Relaxed structures from a DFT study of BO adsorbed on Si-terminated CoSi2(111)

They can include metastable forms and reference structures, such as a clean host or a free molecule. Learned potentials proposed many of the starting structures, and made any amorphous part.

A slab (BCo36OSi72), relaxed in rev-vdW-DF2 with the first 54 atoms held:
110
Lattice="11.3475 0 0 -5.6737 9.8272 0 0 0 27.5" pbc="T T F"
Si 0 2.184 6
Si 3.783 2.184 6
Si 7.565 2.184 6
Si -1.891 5.46 6
Si 1.891 5.46 6
Si 5.674 5.46 6
Si -3.782 8.735 6
Si 0 8.735 6
Si 3.783 8.735 6
Co 1.891 1.092 6.772
Co 5.674 1.092 6.772
Co 9.456 1.092 6.772
Co 0 4.368 6.772
Co 3.783 4.368 6.772
Co 7.565 4.368 6.772
Co -1.891 7.643 6.772
Co 1.891 7.643 6.772
Co 5.674 7.643 6.772
Si 0 0 7.544
Si 3.783 0 7.544
Si 7.565 0 7.544
Si -1.891 3.276 7.544
Si 1.891 3.276 7.544
Si 5.674 3.276 7.544
Si -3.783 6.552 7.544
Si 0 6.552 7.544
Si 3.783 6.552 7.544
Si 1.891 1.092 9.088
Si 5.674 1.092 9.088
Si 9.456 1.092 9.088
Si 0 4.368 9.088
Si 3.783 4.368 9.088
Si 7.565 4.368 9.088
Si -1.891 7.643 9.088
Si 1.891 7.643 9.088
Si 5.674 7.643 9.088
Co 0 0 9.861
Co 3.783 0 9.861
Co 7.565 0 9.861
Co -1.891 3.276 9.861
Co 1.891 3.276 9.861
Co 5.674 3.276 9.861
Co -3.783 6.552 9.861
Co 0 6.552 9.861
Co 3.783 6.552 9.861
Si 0 2.184 10.633
Si 3.783 2.184 10.633
Si 7.565 2.184 10.633
Si -1.891 5.46 10.633
Si 1.891 5.46 10.633
Si 5.674 5.46 10.633
Si -3.782 8.735 10.633
Si 0 8.735 10.633
Si 3.783 8.735 10.633
Si -1.858 3.258 12.192
Si 1.924 3.257 12.192
Si 5.707 3.257 12.19
Si -3.746 6.531 12.197
Si 0.032 6.531 12.192
Si 3.812 6.53 12.196
Si -5.64 9.813 12.196
Si -1.858 9.808 12.19
Si 1.924 9.808 12.19
Co 0.03 2.174 12.941
Co 3.812 2.167 12.931
Co 7.596 2.167 12.931
Co -1.856 5.44 12.943
Co 1.915 5.439 12.941
Co 5.704 5.44 12.938
Co -3.75 8.719 12.938
Co 0.03 8.717 12.931
Co 3.811 8.719 12.937
Si 1.917 1.081 13.717
Si 5.699 1.077 13.705
Si 9.482 1.08 13.717
Si 0.026 4.353 13.738
Si 3.805 4.352 13.717
Si 7.592 4.351 13.718
Si -1.863 7.628 13.718
Si 1.915 7.628 13.717
Si 5.699 7.629 13.713
Si 3.819 2.163 15.24
Si 7.578 2.163 15.241
Si 0.025 8.734 15.241
Si 0.025 2.176 15.256
Si -1.862 5.443 15.256
Si 1.911 5.442 15.256
Si 5.7 5.439 15.257
Si -3.752 8.723 15.257
Si 3.803 8.724 15.256
Co 1.912 1.086 16.023
Co 5.697 1.079 16.008
Co 9.482 1.086 16.023
Co 3.798 4.352 16.023
Co 7.597 4.352 16.025
Co -1.862 7.624 16.025
Co 1.909 7.624 16.023
Co 5.697 7.63 16.013
Co 0.023 4.355 16.128
Si 1.944 3.246 16.703
Si 9.442 3.245 16.705
Si 5.691 3.263 16.708
Si -3.769 6.544 16.701
Si 3.805 6.544 16.695
Si 0.02 6.579 16.705
Si -5.656 9.812 16.695
Si -1.871 9.819 16.708
Si 1.908 9.817 16.707
B 0.007 4.363 18.049
O 0.002 4.366 19.281

A slab (BCo36OSi72), relaxed in rev-vdW-DF2 with the first 54 atoms held:
110
Lattice="11.3475 0 0 -5.6737 9.8272 0 0 0 27.5" pbc="T T F"
Si 0 2.184 6
Si 3.783 2.184 6
Si 7.565 2.184 6
Si -1.891 5.46 6
Si 1.891 5.46 6
Si 5.674 5.46 6
Si -3.782 8.735 6
Si 0 8.735 6
Si 3.783 8.735 6
Co 1.891 1.092 6.772
Co 5.674 1.092 6.772
Co 9.456 1.092 6.772
Co 0 4.368 6.772
Co 3.783 4.368 6.772
Co 7.565 4.368 6.772
Co -1.891 7.643 6.772
Co 1.891 7.643 6.772
Co 5.674 7.643 6.772
Si 0 0 7.544
Si 3.783 0 7.544
Si 7.565 0 7.544
Si -1.891 3.276 7.544
Si 1.891 3.276 7.544
Si 5.674 3.276 7.544
Si -3.783 6.552 7.544
Si 0 6.552 7.544
Si 3.783 6.552 7.544
Si 1.891 1.092 9.088
Si 5.674 1.092 9.088
Si 9.456 1.092 9.088
Si 0 4.368 9.088
Si 3.783 4.368 9.088
Si 7.565 4.368 9.088
Si -1.891 7.643 9.088
Si 1.891 7.643 9.088
Si 5.674 7.643 9.088
Co 0 0 9.861
Co 3.783 0 9.861
Co 7.565 0 9.861
Co -1.891 3.276 9.861
Co 1.891 3.276 9.861
Co 5.674 3.276 9.861
Co -3.783 6.552 9.861
Co 0 6.552 9.861
Co 3.783 6.552 9.861
Si 0 2.184 10.633
Si 3.783 2.184 10.633
Si 7.565 2.184 10.633
Si -1.891 5.46 10.633
Si 1.891 5.46 10.633
Si 5.674 5.46 10.633
Si -3.782 8.735 10.633
Si 0 8.735 10.633
Si 3.783 8.735 10.633
Si -1.86 3.253 12.191
Si 1.921 3.256 12.193
Si 5.711 3.256 12.197
Si -3.751 6.532 12.192
Si 0.032 6.529 12.189
Si 3.815 6.539 12.197
Si -5.645 9.811 12.191
Si -1.861 9.81 12.189
Si 1.922 9.809 12.19
Co 0.03 2.168 12.937
Co 3.811 2.167 12.935
Co -1.863 5.439 12.932
Co 1.92 5.44 12.934
Co 5.705 5.444 12.941
Co -3.756 8.719 12.93
Co 0.029 8.716 12.927
Co 3.81 8.727 12.949
Co 7.599 2.162 12.951
Si 1.916 1.075 13.718
Si 5.701 1.074 13.709
Si 9.484 1.079 13.73
Si 7.591 4.348 13.721
Si 0.023 4.355 13.72
Si 3.807 4.354 13.717
Si -1.872 7.626 13.7
Si 1.915 7.633 13.71
Si 5.694 7.635 13.719
Si 0.048 2.184 15.248
Si -1.872 5.45 15.241
Si -3.756 8.714 15.239
Si -0.013 8.7 15.228
Si 7.595 2.145 15.276
Si 3.811 2.163 15.252
Si 5.698 5.444 15.259
Si 1.911 5.452 15.251
Si 3.788 8.741 15.275
Co 1.916 1.079 16.029
Co 5.697 1.059 16.008
Co 7.583 4.342 16.025
Co 0.024 4.356 16.033
Co 3.802 4.353 16.019
Co -1.886 7.62 16.006
Co 1.898 7.641 16.01
Co 5.683 7.633 16.022
Co 9.526 1.109 16.098
Si -1.872 3.328 16.706
Si 1.916 3.27 16.701
Si 5.684 3.252 16.695
Si 0.009 6.548 16.7
Si 3.784 6.542 16.688
Si 7.572 6.537 16.705
Si -5.601 9.786 16.699
Si -1.873 9.805 16.701
Si 1.805 9.754 16.812
B 9.091 0.873 17.864
O 8.163 0.333 18.572

A slab (BCo36OSi72), relaxed in rev-vdW-DF2 with the first 54 atoms held:
110
Lattice="11.3475 0 0 -5.6737 9.8272 0 0 0 27.5" pbc="T T F"
Si 0 2.184 6
Si 3.783 2.184 6
Si 7.565 2.184 6
Si -1.891 5.46 6
Si 1.891 5.46 6
Si 5.674 5.46 6
Si -3.782 8.735 6
Si 0 8.735 6
Si 3.783 8.735 6
Co 1.891 1.092 6.772
Co 5.674 1.092 6.772
Co 9.456 1.092 6.772
Co 0 4.368 6.772
Co 3.783 4.368 6.772
Co 7.565 4.368 6.772
Co -1.891 7.643 6.772
Co 1.891 7.643 6.772
Co 5.674 7.643 6.772
Si 0 0 7.544
Si 3.783 0 7.544
Si 7.565 0 7.544
Si -1.891 3.276 7.544
Si 1.891 3.276 7.544
Si 5.674 3.276 7.544
Si -3.783 6.552 7.544
Si 0 6.552 7.544
Si 3.783 6.552 7.544
Si 1.891 1.092 9.088
Si 5.674 1.092 9.088
Si 9.456 1.092 9.088
Si 0 4.368 9.088
Si 3.783 4.368 9.088
Si 7.565 4.368 9.088
Si -1.891 7.643 9.088
Si 1.891 7.643 9.088
Si 5.674 7.643 9.088
Co 0 0 9.861
Co 3.783 0 9.861
Co 7.565 0 9.861
Co -1.891 3.276 9.861
Co 1.891 3.276 9.861
Co 5.674 3.276 9.861
Co -3.783 6.552 9.861
Co 0 6.552 9.861
Co 3.783 6.552 9.861
Si 0 2.184 10.633
Si 3.783 2.184 10.633
Si 7.565 2.184 10.633
Si -1.891 5.46 10.633
Si 1.891 5.46 10.633
Si 5.674 5.46 10.633
Si -3.782 8.735 10.633
Si 0 8.735 10.633
Si 3.783 8.735 10.633
Si -1.859 3.265 12.192
Si 1.923 3.256 12.185
Si 5.704 3.261 12.189
Si -3.75 6.547 12.193
Si 0.031 6.539 12.176
Si 3.813 6.536 12.194
Si -5.641 9.808 12.198
Si -1.859 9.806 12.194
Si 1.923 9.81 12.193
Co 0.03 2.165 12.943
Co 3.808 2.165 12.934
Co 7.594 2.172 12.939
Co 1.92 5.447 12.935
Co 5.708 5.448 12.931
Co -1.868 5.462 12.937
Co 0.03 8.72 12.945
Co 3.809 8.719 12.942
Co -3.751 8.728 12.951
Si 1.913 1.09 13.737
Si 5.696 1.079 13.708
Si 9.481 1.08 13.715
Si 0.023 4.358 13.668
Si 3.803 4.356 13.689
Si 7.589 4.361 13.715
Si -1.865 7.639 13.737
Si 1.912 7.624 13.725
Si 5.699 7.634 13.72
Si 3.828 2.151 15.242
Si 7.581 2.159 15.249
Si 5.695 5.445 15.247
Si -1.889 5.472 15.249
Si 0.03 2.173 15.272
Si 1.894 5.423 15.251
Si -3.746 8.741 15.274
Si 0.026 8.722 15.254
Si 3.795 8.703 15.261
Co 5.704 1.067 16.015
Co 9.48 1.06 16.018
Co -0.046 4.345 15.985
Co 3.8 4.337 15.975
Co 7.58 4.359 16.023
Co 1.901 7.603 16.03
Co 5.702 7.635 16.023
Co 1.915 1.113 16.058
Co -1.854 7.622 16.06
Si 9.428 3.226 16.654
Si 5.68 3.266 16.689
Si -3.777 6.542 16.704
Si 3.808 6.522 16.673
Si -5.652 9.818 16.703
Si -1.879 9.824 16.71
Si 1.911 9.8 16.7
Si 1.957 3.272 16.827
Si 0.015 6.579 16.841
B 0.522 4.667 17.759
O 1.431 4.013 18.442
